Relaxed surfaces of Fe5Ni3 (Cmmm)

Miller indices refer to the conventional cell with roughly a = 10.1 Å, b = 5.0 Å, c = 3.6 Å. A slab's termination, or an adsorbate's site, needn't be the most stable one. Unless it was free, the lattice is the bulk crystal's, which may come from another functional.

A (021) slab with O added as an adsorbate (25 Fe, 15 Ni and 1 O atoms, net moment 78.6 μB), relaxed in RPBE with the first 24 atoms held:
41
Lattice="6.787 0 0 1.0228 6.7095 0 0 0 22.5011" pbc="T T F"
Fe 1.378 0.434 5.815
Ni 5.77 1.184 5.824
Fe 3.385 2.067 5.84
Fe 5.256 3.674 5.84
Fe 2.832 4.604 5.83
Fe 7.173 5.413 5.815
Ni 0.929 2.899 5.898
Ni 4.804 6.227 5.898
Fe 1.076 6.648 7.827
Fe 4.394 0.842 7.895
Ni 2.003 1.694 7.912
Fe 6.315 2.492 7.895
Ni 3.893 3.368 7.929
Ni 5.833 4.985 7.912
Fe 1.483 4.162 7.962
Fe 3.472 5.871 7.962
Ni 2.911 0.551 10.001
Fe 0.508 1.387 9.958
Fe 4.869 2.233 10.001
Fe 2.442 3.079 10.044
Ni 6.827 3.915 10.001
Fe 4.398 4.759 10.044
Ni 1.987 5.588 10.001
Fe 6.362 6.416 9.958
Fe 1.439 0.299 12.074
Ni 5.841 1.102 12.088
Fe 3.412 1.965 12.069
Ni 0.95 2.799 12.086
Fe 5.353 3.633 12.069
Fe 7.298 5.332 12.074
Ni 4.899 6.192 12.086
Fe 2.909 4.514 12.181
Fe 4.425 0.82 14.121
Ni 2.002 1.644 14.063
Fe 6.332 2.458 14.121
Ni 3.966 3.283 14.118
Ni 5.883 4.978 14.063
Fe 1.524 4.056 14.266
Fe 3.571 5.814 14.266
Fe 1.039 6.691 14.311
O 2.059 5.504 15.365

A (021) slab with O added as an adsorbate (25 Fe, 15 Ni and 1 O atoms, net moment 78.8 μB), relaxed in RPBE with the first 24 atoms held:
41
Lattice="6.787 0 0 1.0228 6.7095 0 0 0 22.5011" pbc="T T F"
Fe 1.378 0.434 5.815
Ni 5.77 1.184 5.824
Fe 3.385 2.067 5.84
Fe 5.256 3.674 5.84
Fe 2.832 4.604 5.83
Fe 7.173 5.413 5.815
Ni 0.929 2.899 5.898
Ni 4.804 6.227 5.898
Fe 1.076 6.648 7.827
Fe 4.394 0.842 7.895
Ni 2.003 1.694 7.912
Fe 6.315 2.492 7.895
Ni 3.893 3.368 7.929
Ni 5.833 4.985 7.912
Fe 1.483 4.162 7.962
Fe 3.472 5.871 7.962
Ni 2.911 0.551 10.001
Fe 0.508 1.387 9.958
Fe 4.869 2.233 10.001
Fe 2.442 3.079 10.044
Ni 6.827 3.915 10.001
Fe 4.398 4.759 10.044
Ni 1.987 5.588 10.001
Fe 6.362 6.416 9.958
Fe 1.447 0.286 12.046
Fe 7.309 5.322 12.046
Ni 5.838 1.105 12.121
Fe 3.419 1.947 12.095
Ni 0.937 2.778 12.092
Fe 5.37 3.623 12.095
Fe 2.924 4.497 12.13
Ni 4.922 6.201 12.092
Ni 2.039 1.594 14.061
Ni 3.937 3.317 14.116
Fe 1.554 4.068 14.139
Ni 5.927 4.934 14.061
Fe 3.554 5.786 14.139
Fe 4.421 0.805 14.264
Fe 6.348 2.461 14.264
Fe 1.134 6.58 14.302
O 5.913 1.018 15.426

A (021) slab (25 Fe and 15 Ni atoms, net moment 78.8 μB), relaxed in RPBE with the first 24 atoms held:
40
Lattice="6.787 0 0 1.0228 6.7095 0 0 0 22.5011" pbc="T T F"
Fe 1.378 0.434 5.815
Ni 5.77 1.184 5.824
Fe 3.385 2.067 5.84
Fe 5.256 3.674 5.84
Fe 2.832 4.604 5.83
Fe 7.173 5.413 5.815
Ni 0.929 2.899 5.898
Ni 4.804 6.227 5.898
Fe 1.076 6.648 7.827
Fe 4.394 0.842 7.895
Ni 2.003 1.694 7.912
Fe 6.315 2.492 7.895
Ni 3.893 3.368 7.929
Ni 5.833 4.985 7.912
Fe 1.483 4.162 7.962
Fe 3.472 5.871 7.962
Ni 2.911 0.551 10.001
Fe 0.508 1.387 9.958
Fe 4.869 2.233 10.001
Fe 2.442 3.079 10.044
Ni 6.827 3.915 10.001
Fe 4.398 4.759 10.044
Ni 1.987 5.588 10.001
Fe 6.362 6.416 9.958
Fe 1.461 0.313 12.037
Fe 7.28 5.312 12.037
Ni 5.838 1.104 12.068
Fe 3.416 1.98 12.107
Ni 0.945 2.779 12.087
Fe 5.338 3.631 12.107
Ni 4.921 6.194 12.087
Fe 2.89 4.536 12.179
Ni 2.015 1.575 14.104
Ni 5.949 4.954 14.104
Fe 4.474 0.797 14.156
Fe 6.347 2.406 14.156
Ni 3.958 3.292 14.182
Fe 1.564 4.038 14.183
Fe 3.583 5.771 14.183
Fe 1.137 6.577 14.166
